Relaxed surfaces of Mg3MoO6 (R-3)

Miller indices refer to the conventional cell with roughly a = 8.6 Å, c = 10.3 Å. A slab's termination, or an adsorbate's site, needn't be the most stable one. Unless it was free, the lattice is the bulk crystal's, which may come from another functional.

A (11-20) slab (18 Mg, 6 Mo and 36 O atoms), relaxed in r2SCAN+U with the first 22 atoms held:
60
Lattice="6.0067 0 0 -0.3198 8.3748 0 0 0 27.4053" pbc="T T F"
O 0.357 5.232 11.508
O 3.438 0.961 11.594
Mg 4.408 2.635 12.136
Mg 1.439 1.552 12.16
O 2.409 3.227 12.703
O 5.17 7.33 12.788
Mg 3.11 7.595 12.955
O 2.357 5.773 13.345
O 5.638 1.646 13.406
Mg 0.169 5.513 13.505
O 1.798 0.175 13.682
O 4.646 4.219 13.657
Mo 0 0 14.3
Mo 2.843 4.187 14.3
O 1.041 4.155 14.942
O 3.889 8.2 14.918
Mg 5.518 2.861 15.094
O 0.049 6.729 15.193
O 3.33 2.601 15.255
Mg 2.577 0.779 15.645
O 0.517 1.044 15.812
O 3.278 5.148 15.897
O 3.116 5.015 7.483
Mg 1.429 5.642 8.128
Mg 3.995 6.547 8.222
O 2.147 7.396 8.489
O 5.393 3.023 8.552
Mg 3.321 3.461 8.637
O 2.478 1.661 9.028
O 5.626 5.799 8.977
O 4.8 0.018 9.194
Mg 0.296 1.315 9.314
O 1.666 4.247 9.566
Mo 2.984 0.114 9.916
Mo -0.149 4.099 10.008
O 4.081 4.081 10.626
O 0.873 8.367 10.635
Mg 5.384 7.003 10.808
O 3.243 6.822 10.878
O 0.152 2.489 10.962
Mg 2.426 5.026 11.373
Mg 4.33 6.701 16.338
Mg 1.137 5.611 16.513
O 2.339 7.338 16.974
O 5.322 3.21 17.172
Mg 3.278 3.451 17.305
O 2.538 1.575 17.692
O 5.489 5.94 17.7
Mg 0.343 1.512 17.853
O 1.657 4.434 17.991
O 4.79 0.305 18.237
Mo 2.633 8.277 18.477
Mo 5.772 4.172 18.869
O 4.011 4.194 19.321
Mg 5.382 7.1 19.288
O 1.009 8.276 19.264
O 0.357 2.668 19.538
Mg 2.385 5.266 19.618
O 3.324 7.006 19.691
O 0.418 5.438 20.081

A (12-32) slab (30 Mg, 10 Mo and 60 O atoms), relaxed in r2SCAN+U:
100
Lattice="8.3809 0 0 -0.2292 10.4933 0 0 0 28.0917" pbc="T T F"
O 3.84 2.223 7.269
Mg 3.472 0.367 7.894
O 2.714 8.894 7.907
O 7.728 1.95 8.359
O 4.877 4.554 8.475
Mg 6.644 3.476 8.648
O 4.836 9.943 8.659
Mo 3.775 3.158 8.783
O 2.069 3.869 8.801
Mg 6.538 0.642 9.104
O 5.394 7.415 9.203
Mo 3.865 8.391 9.177
O 2.64 1.319 9.359
Mg 0.912 2.275 9.355
O 5.288 2.197 9.499
O 2.895 6.772 9.614
O 7.819 4.616 9.685
Mg 1.363 5.482 9.661
O 7.625 9.638 9.821
Mg 7.042 7.675 10.332
Mg 4.489 5.696 10.411
O 3.836 3.806 10.834
O 0.344 6.739 10.838
O 3.463 9.073 10.852
Mg 2.423 0.309 10.997
O 0.575 1.371 11.173
O 6.322 0.705 11.403
O 6.208 6.085 11.388
Mg 5.142 2.399 11.501
Mo 7.703 10.275 11.536
Mo 7.754 4.968 11.564
Mg 1.948 7.636 11.608
O 1.101 4.371 11.725
O 1.015 9.415 11.905
O 6.9 3.411 12.027
O 6.644 8.73 12.049
O 3.771 0.914 12.236
O 3.452 6.25 12.212
Mg 4.858 9.82 12.359
Mg 2.9 4.177 12.584
Mg 0.189 2.295 12.979
Mg 6.391 7.205 13.317
O 7.746 5.583 13.376
O 8.061 0.301 13.452
O 4.59 3.074 13.482
O 2.042 2.526 13.668
O 4.473 8.366 13.656
O 1.819 7.642 13.755
Mo 3.617 1.524 14.046
Mo 3.503 6.77 14.046
Mg 0.822 9.398 13.998
Mg 6.183 4.143 14.094
O 5.186 5.898 14.336
O 5.193 0.521 14.424
O 2.532 5.175 14.436
O 7.555 2.746 14.639
O 2.416 10.467 14.609
O 7.64 7.957 14.715
Mg 0.614 6.335 14.775
Mg 7.045 0.753 15.113
Mg 4.106 9.364 15.508
Mg 2.148 3.721 15.732
O 3.464 2.134 15.855
O 3.554 7.29 15.88
O 0.361 4.81 16.043
O 0.105 10.129 16.065
O 5.99 4.125 16.186
O 5.905 9.17 16.367
Mg 5.058 5.905 16.484
Mo 7.633 8.573 16.527
Mg 2.093 0.649 16.591
Mo 7.684 3.266 16.556
O 0.913 2.343 16.689
O 0.798 7.456 16.704
O 6.66 1.676 16.919
Mg 4.812 2.738 17.095
O 3.542 4.468 17.24
O 6.662 6.801 17.254
O 3.169 9.735 17.258
Mg 2.517 7.845 17.68
Mg -0.036 5.865 17.759
O 7.761 3.902 18.271
Mg 5.643 8.059 18.431
O 7.568 8.924 18.407
O 4.11 6.769 18.477
O 1.947 0.85 18.592
Mg 6.323 0.772 18.737
O 4.595 1.728 18.733
Mo 3.14 5.149 18.915
O 1.612 6.126 18.889
Mg 0.697 2.405 18.988
O 4.937 9.672 19.291
Mo 3.231 10.383 19.309
O 2.17 3.597 19.432
Mg 0.362 10.065 19.444
O 2.129 8.987 19.616
O 7.887 1.097 19.732
Mg 3.763 2.68 20.198
O 4.292 4.647 20.184
O 3.394 0.824 20.823

A (01-12) slab (18 Mg, 6 Mo and 36 O atoms), relaxed in r2SCAN+U:
60
Lattice="6.0067 0 0 0 8.6071 0 0 0 26.2469" pbc="T T F"
O 5.665 3.119 7.368
O 2.988 7.491 7.438
O 2.149 1.504 7.846
Mg 4 2.166 7.751
O 4.975 5.741 7.827
Mg 4.938 7.634 7.981
Mg 3.053 5.638 8.467
Mo 5.606 4.261 8.74
O 3.637 3.729 8.826
Mo 2.319 8.573 8.802
O 4.362 0.636 8.865
O 0.629 7.871 8.871
O 1.307 4.928 8.971
Mg 2.068 2.95 9.797
O 2.943 7.043 9.927
O 0.052 2.826 10.011
Mg 5.746 0.865 10.296
O 2.034 0.933 10.435
O 5.175 5.208 10.5
Mg 0.896 6.39 10.535
O 5.726 7.742 11.459
O 2.831 3.308 11.56
Mg 3.936 6.451 11.553
Mg 5.067 3.564 11.735
O 4.834 1.522 12.092
O 1.926 5.875 12.139
Mg 2.78 1.325 12.309
O 3.572 7.979 12.964
Mo 5.367 0 13.123
O 0.559 3.66 13.117
Mo 2.364 4.304 13.123
O 4.169 4.947 13.13
O 1.155 0.628 13.282
Mg 1.947 7.282 13.938
O 2.801 2.732 14.108
O 5.9 7.085 14.155
Mg 5.667 5.043 14.512
Mg 0.791 2.157 14.694
O 1.897 5.299 14.686
O 5.008 0.865 14.788
Mg 3.831 2.217 15.712
O 5.559 3.399 15.747
O 2.694 7.675 15.812
Mg 4.988 7.742 15.951
O 4.675 5.781 16.236
O 1.785 1.564 16.32
Mg 2.66 5.658 16.45
O 3.42 3.679 17.276
Mo 2.408 0.034 17.445
O 4.098 0.736 17.376
O 1.09 4.878 17.421
O 0.366 7.971 17.382
Mo 5.128 4.346 17.507
Mg 1.674 2.969 17.78
Mg 5.797 0.973 18.266
O 5.759 2.866 18.42
O 2.578 7.103 18.4
Mg 0.728 6.441 18.496
O 1.74 1.116 18.809
O 5.069 5.488 18.879

A (21-34) slab (36 Mg, 12 Mo and 72 O atoms), relaxed in r2SCAN+U with the first 40 atoms held:
120
Lattice="6.0067 0 0 0.3198 19.1433 0 0 0 24.8922" pbc="T T F"
Mg 4.248 10.571 11.055
O 4.049 17.038 11.077
O 5.01 0.191 11.227
O 0.881 7.382 11.195
Mg 6.176 13.782 11.162
O 2.249 9.802 11.339
Mg 3.27 19.068 11.392
O 3.01 2.079 11.544
O 5.318 4.159 11.493
Mo 2.684 7.946 11.505
O 6.056 11.732 11.516
O 2.357 13.812 11.466
Mo 5.847 17.517 11.505
Mg 2.417 15.967 11.617
O 3.118 6.089 11.67
Mg 5.198 2.11 11.847
O 4.486 8.51 11.815
O 0.357 15.701 11.782
O 1.638 17.997 11.933
Mg 1.119 5.321 11.954
Mg 4.088 4.869 12.938
Mg 6.016 8.08 13.045
O 3.889 11.336 12.96
O 0.721 1.68 13.078
O 5.17 13.632 13.11
O 2.089 4.101 13.222
O 2.197 8.11 13.349
Mg 3.11 13.366 13.275
Mo 2.524 2.244 13.387
O 5.896 6.03 13.399
Mo 5.687 11.816 13.387
O 3.17 15.521 13.426
O 5.478 17.601 13.376
Mg 2.257 10.265 13.5
O 2.958 0.387 13.553
O 4.326 2.808 13.697
O 0.197 9.999 13.665
Mg 5.358 15.551 13.73
O 1.478 12.295 13.815
Mg 1.279 18.762 13.837
O 2.874 1.479 6.628
O 0.346 8.108 7.313
O 4.041 9.396 7.298
O 5.401 11.532 7.402
Mg 4.373 2.572 7.463
Mg 0.45 6.039 7.575
O 2.321 6.277 7.623
O 3.929 17.645 7.613
O 1.467 18.553 7.563
O 5.907 3.965 7.705
Mo 2.859 0.088 7.787
Mg 2.473 8.216 7.805
Mo 5.77 9.788 7.842
Mg 3.31 11.307 7.811
O 3.342 13.303 7.807
O 5.805 15.368 7.78
O 1.615 10.246 8.028
Mg 5.527 13.527 8.096
Mg 1.202 16.588 8.096
O 4.542 0.869 8.367
Mg 4.539 16.246 8.979
O 3.823 3.615 9.142
Mg 0.131 0.255 9.238
O 5.222 5.955 9.241
Mg 3.108 5.655 9.261
O 1.06 13.054 9.344
O 2.524 15.552 9.262
O 2.204 0.571 9.532
Mo 2.855 13.722 9.542
Mo 5.694 4.058 9.583
O 5.55 9.668 9.634
O 3.193 7.83 9.675
O 6.246 17.41 9.66
O 3.294 11.696 9.78
O 0.224 2.31 9.894
Mg 2.274 2.611 9.874
O 1.453 4.612 9.98
O 4.615 14.115 9.988
Mg 5.256 7.7 10.142
Mg 1.385 11.127 10.12
Mg 5.958 2.49 14.751
Mg 4.142 18.206 14.772
O 3.754 5.578 14.913
O 0.912 15.218 14.905
Mg 2.933 7.579 15.018
O 4.983 7.879 14.999
O 2.233 17.637 15.112
O 2.014 2.36 15.218
O 5.287 11.924 15.232
O 5.664 0.522 15.258
Mo 5.52 6.131 15.309
O 3.004 9.619 15.361
Mo 2.672 15.611 15.35
O 4.467 16.279 15.548
Mg 2.099 4.535 15.631
O 3.003 13.781 15.63
O 5.991 4.235 15.651
Mg 5.077 9.934 15.655
O 1.385 6.575 15.75
Mg 0.988 13.087 15.913
O 0.665 9.321 16.525
Mg 4.325 12.745 16.797
Mg 6.006 15.806 16.797
O 3.912 19.087 16.865
Mo 5.444 0.402 17.05
Mg 2.734 1.974 17.087
Mo 2.348 10.102 17.106
O 5.729 13.965 17.112
O 2.185 16.03 17.085
Mg 2.217 18.027 17.081
O 5.307 6.225 17.187
O 2.886 3.913 17.269
Mg 4.757 4.151 17.318
O 4.06 10.78 17.329
O 1.598 11.688 17.279
Mg 0.834 7.618 17.429
O 6.132 17.801 17.49
O 1.166 0.794 17.594
O 4.861 2.082 17.579
O 2.333 8.71 18.264
